Relaxed crystal structures

Cu16TaP15N32 (I-4), relaxed in r2SCANh:
{"group": "I-4", "cell": {"a": 8.95, "c": 15.539}, "sites": [["Cu", "2a", 0, 0, 0], ["Cu", "2b", 0, 0, 0.5], ["Cu", "4f", 0, 0.5, 0.5005], ["Cu", "8g", 0.0015, 0.251, 0.1267], ["Cu", "8g", 0.0006, 0.2537, 0.6263], ["Cu", "8g", 0.2484, 0.7514, 0.2519], ["Ta", "2c", 0, 0.5, 0.25], ["P", "2d", 0, 0.5, 0.75], ["P", "4e", 0, 0, 0.2503], ["P", "8g", 0.0002, 0.7499, 0.8758], ["P", "8g", 0.0058, 0.2402, 0.3798], ["P", "8g", 0.2468, 0.7486, 0.4987], ["N", "8g", 0.0807, 0.3745, 0.8124], ["N", "8g", 0.0807, 0.8756, 0.8132], ["N", "8g", 0.0805, 0.8769, 0.3141], ["N", "8g", 0.0988, 0.3577, 0.323], ["N", "8g", 0.121, 0.6693, 0.437], ["N", "8g", 0.1245, 0.1708, 0.9389], ["N", "8g", 0.1271, 0.1588, 0.4428], ["N", "8g", 0.1265, 0.6697, 0.9374]]}

BiCu16P15N32 (I-4), relaxed in r2SCANh:
{"group": "I-4", "cell": {"a": 9.001, "c": 15.499}, "sites": [["Bi", "2a", 0, 0, 0], ["Cu", "2c", 0, 0.5, 0.25], ["Cu", "2d", 0, 0.5, 0.75], ["Cu", "4e", 0, 0, 0.2489], ["Cu", "8g", 0.0033, 0.2478, 0.3769], ["Cu", "8g", 0.0042, 0.2567, 0.872], ["Cu", "8g", 0.2413, 0.7567, 0.5014], ["P", "2b", 0, 0, 0.5], ["P", "4f", 0, 0.5, 0.5012], ["P", "8g", 0.0008, 0.7522, 0.6269], ["P", "8g", 0.0089, 0.2615, 0.1292], ["P", "8g", 0.2439, 0.7519, 0.2477], ["N", "8g", 0.0779, 0.6245, 0.0623], ["N", "8g", 0.0792, 0.1241, 0.5633], ["N", "8g", 0.0791, 0.625, 0.5647], ["N", "8g", 0.1146, 0.1484, 0.0765], ["N", "8g", 0.1181, 0.8293, 0.1854], ["N", "8g", 0.1224, 0.3245, 0.6912], ["N", "8g", 0.1282, 0.344, 0.193], ["N", "8g", 0.1288, 0.8312, 0.6878]]}

NaCu15P16N32 (I-4), relaxed in r2SCANh:
{"group": "I-4", "cell": {"a": 8.984, "c": 15.223}, "sites": [["Na", "2a", 0, 0, 0], ["Cu", "2b", 0, 0, 0.5], ["Cu", "4f", 0, 0.5, 0.0013], ["Cu", "8g", 0.001, 0.2486, 0.6261], ["Cu", "8g", 0.0014, 0.7458, 0.1248], ["Cu", "8g", 0.2475, 0.7515, 0.7509], ["P", "2c", 0, 0.5, 0.25], ["P", "2d", 0, 0.5, 0.75], ["P", "4e", 0, 0, 0.2475], ["P", "8g", 0.0011, 0.7519, 0.3741], ["P", "8g", 0.0023, 0.2531, 0.8757], ["P", "8g", 0.2469, 0.2483, 0.4995], ["N", "8g", 0.0805, 0.3739, 0.3121], ["N", "8g", 0.0804, 0.8752, 0.8158], ["N", "8g", 0.0824, 0.3765, 0.8121], ["N", "8g", 0.0817, 0.8755, 0.3102], ["N", "8g", 0.1217, 0.166, 0.4374], ["N", "8g", 0.1238, 0.667, 0.9386], ["N", "8g", 0.1259, 0.6709, 0.4367], ["N", "8g", 0.1313, 0.1752, 0.935]]}

Cu15AuP16N32 (I-4), relaxed in r2SCAN:
{"group": "I-4", "cell": {"a": 8.977, "c": 15.376}, "sites": [["Cu", "2a", 0, 0, 0], ["Cu", "4f", 0, 0.5, 0.0008], ["Cu", "8g", 0.001, 0.2492, 0.8742], ["Cu", "8g", 0.0029, 0.2506, 0.3755], ["Cu", "8g", 0.2488, 0.2491, 0.2508], ["Au", "2b", 0, 0, 0.5], ["P", "2c", 0, 0.5, 0.25], ["P", "2d", 0, 0.5, 0.75], ["P", "4e", 0, 0, 0.2509], ["P", "8g", 0.0009, 0.253, 0.6255], ["P", "8g", 0.0009, 0.7508, 0.1257], ["P", "8g", 0.246, 0.2474, 0.0004], ["N", "8g", 0.0813, 0.8735, 0.6873], ["N", "8g", 0.0817, 0.3746, 0.1875], ["N", "8g", 0.083, 0.3769, 0.6879], ["N", "8g", 0.0827, 0.875, 0.1887], ["N", "8g", 0.1211, 0.165, 0.0624], ["N", "8g", 0.124, 0.6668, 0.5615], ["N", "8g", 0.1255, 0.6694, 0.0627], ["N", "8g", 0.1344, 0.1773, 0.5678]]}

LiCu15P16N32 (I-4), relaxed in r2SCANh:
{"group": "I-4", "cell": {"a": 8.931, "c": 15.263}, "sites": [["Li", "2a", 0, 0, 0], ["Cu", "2b", 0, 0, 0.5], ["Cu", "4f", 0, 0.5, 0.0004], ["Cu", "8g", 0.0001, 0.2495, 0.6252], ["Cu", "8g", 0.002, 0.7489, 0.1247], ["Cu", "8g", 0.2492, 0.7502, 0.7501], ["P", "2c", 0, 0.5, 0.25], ["P", "2d", 0, 0.5, 0.75], ["P", "4e", 0, 0, 0.2492], ["P", "8g", 0, 0.7505, 0.3749], ["P", "8g", 0.0006, 0.2503, 0.8756], ["P", "8g", 0.2496, 0.2496, 1], ["N", "8g", 0.0819, 0.3747, 0.3124], ["N", "8g", 0.0821, 0.3749, 0.8125], ["N", "8g", 0.0818, 0.8752, 0.312], ["N", "8g", 0.0819, 0.8755, 0.8139], ["N", "8g", 0.1237, 0.1672, 0.9387], ["N", "8g", 0.1252, 0.168, 0.4374], ["N", "8g", 0.1251, 0.6684, 0.4372], ["N", "8g", 0.1251, 0.6675, 0.9375]]}

Cu16NbP15N32 (I-4), relaxed in r2SCANh:
{"group": "I-4", "cell": {"a": 8.948, "c": 15.541}, "sites": [["Cu", "2a", 0, 0, 0], ["Cu", "2b", 0, 0, 0.5], ["Cu", "4f", 0, 0.5, 0.5002], ["Cu", "8g", 0.0011, 0.2511, 0.1269], ["Cu", "8g", 0.0006, 0.2536, 0.6263], ["Cu", "8g", 0.2479, 0.7509, 0.2517], ["Nb", "2c", 0, 0.5, 0.25], ["P", "2d", 0, 0.5, 0.75], ["P", "4e", 0, 0, 0.2503], ["P", "8g", 0.0002, 0.7498, 0.8758], ["P", "8g", 0.006, 0.2403, 0.3798], ["P", "8g", 0.2467, 0.7486, 0.4986], ["N", "8g", 0.0804, 0.8768, 0.314], ["N", "8g", 0.0808, 0.3745, 0.8124], ["N", "8g", 0.0808, 0.8756, 0.8132], ["N", "8g", 0.0995, 0.3578, 0.3232], ["N", "8g", 0.121, 0.6693, 0.4369], ["N", "8g", 0.1245, 0.1708, 0.9389], ["N", "8g", 0.1271, 0.1587, 0.4429], ["N", "8g", 0.1266, 0.6697, 0.9374]]}

Cu16AsP15N32 (I-4), relaxed in r2SCANh:
{"group": "I-4", "cell": {"a": 8.951, "c": 15.367}, "sites": [["Cu", "2a", 0, 0, 0], ["Cu", "2b", 0, 0, 0.5], ["Cu", "4f", 0, 0.5, 0.5002], ["Cu", "8g", 0.0007, 0.2509, 0.6256], ["Cu", "8g", 0.0019, 0.2476, 0.1238], ["Cu", "8g", 0.2477, 0.748, 0.7506], ["As", "2c", 0, 0.5, 0.25], ["P", "2d", 0, 0.5, 0.75], ["P", "4e", 0, 0, 0.2497], ["P", "8g", 0, 0.7495, 0.8755], ["P", "8g", 0.0021, 0.2462, 0.3766], ["P", "8g", 0.2487, 0.7497, 0.4994], ["N", "8g", 0.0812, 0.3752, 0.8127], ["N", "8g", 0.081, 0.8754, 0.3126], ["N", "8g", 0.081, 0.875, 0.8131], ["N", "8g", 0.0923, 0.368, 0.3172], ["N", "8g", 0.1234, 0.6691, 0.4371], ["N", "8g", 0.1246, 0.17, 0.9384], ["N", "8g", 0.1258, 0.1647, 0.4392], ["N", "8g", 0.1257, 0.6683, 0.9376]]}

AgCu15P16N32 (I-4), relaxed in r2SCANh:
{"group": "I-4", "cell": {"a": 8.986, "c": 15.267}, "sites": [["Ag", "2a", 0, 0, 0], ["Cu", "2b", 0, 0, 0.5], ["Cu", "4f", 0, 0.5, 0.0008], ["Cu", "8g", 0.0009, 0.2491, 0.6258], ["Cu", "8g", 0.0014, 0.2521, 0.1249], ["Cu", "8g", 0.2487, 0.2487, 0.2493], ["P", "2c", 0, 0.5, 0.25], ["P", "2d", 0, 0.5, 0.75], ["P", "4e", 0, 0, 0.2487], ["P", "8g", 0.0015, 0.253, 0.8748], ["P", "8g", 0.0011, 0.7512, 0.3743], ["P", "8g", 0.2465, 0.2479, 0.4995], ["N", "8g", 0.0804, 0.3743, 0.3124], ["N", "8g", 0.0803, 0.8741, 0.8137], ["N", "8g", 0.0821, 0.3768, 0.8121], ["N", "8g", 0.0818, 0.8752, 0.311], ["N", "8g", 0.1213, 0.1662, 0.4376], ["N", "8g", 0.1237, 0.6679, 0.9386], ["N", "8g", 0.1258, 0.6705, 0.4371], ["N", "8g", 0.1333, 0.1769, 0.933]]}

Cu16SbP15N32 (I-4), relaxed in r2SCANh:
{"group": "I-4", "cell": {"a": 8.976, "c": 15.471}, "sites": [["Cu", "2a", 0, 0, 0], ["Cu", "2b", 0, 0, 0.5], ["Cu", "4f", 0, 0.5, 0.5], ["Cu", "8g", 0.002, 0.2521, 0.6265], ["Cu", "8g", 0.0038, 0.2453, 0.1228], ["Cu", "8g", 0.2445, 0.7451, 0.7519], ["Sb", "2c", 0, 0.5, 0.25], ["P", "2d", 0, 0.5, 0.75], ["P", "4e", 0, 0, 0.2494], ["P", "8g", 0.0003, 0.7487, 0.8762], ["P", "8g", 0.006, 0.2411, 0.3786], ["P", "8g", 0.2461, 0.7489, 0.4985], ["N", "8g", 0.0794, 0.8757, 0.3127], ["N", "8g", 0.0801, 0.3755, 0.813], ["N", "8g", 0.0799, 0.875, 0.8139], ["N", "8g", 0.1039, 0.3582, 0.323], ["N", "8g", 0.1206, 0.6701, 0.4364], ["N", "8g", 0.1237, 0.1727, 0.9397], ["N", "8g", 0.1272, 0.1594, 0.4417], ["N", "8g", 0.1272, 0.6688, 0.9378]]}

Cu16NbP15N32 (I-4), relaxed in HSE06:
{"group": "I-4", "cell": {"a": 8.99, "c": 15.512}, "sites": [["Cu", "2a", 0, 0, 0], ["Cu", "2b", 0, 0, 0.5], ["Cu", "4f", 0, 0.5, 0.0002], ["Cu", "8g", 0.0008, 0.2507, 0.1262], ["Cu", "8g", 0.0006, 0.2534, 0.6259], ["Cu", "8g", 0.2484, 0.2488, 0.7484], ["Nb", "2c", 0, 0.5, 0.25], ["P", "2d", 0, 0.5, 0.75], ["P", "4e", 0, 0, 0.2502], ["P", "8g", 0.0002, 0.7498, 0.8757], ["P", "8g", 0.0056, 0.2402, 0.3797], ["P", "8g", 0.2468, 0.7487, 0.4986], ["N", "8g", 0.0797, 0.3746, 0.8125], ["N", "8g", 0.0798, 0.8756, 0.8132], ["N", "8g", 0.0795, 0.8769, 0.3139], ["N", "8g", 0.0975, 0.3581, 0.3227], ["N", "8g", 0.1212, 0.6703, 0.4368], ["N", "8g", 0.1246, 0.1719, 0.9389], ["N", "8g", 0.1265, 0.6706, 0.9374], ["N", "8g", 0.1268, 0.1598, 0.4428]]}
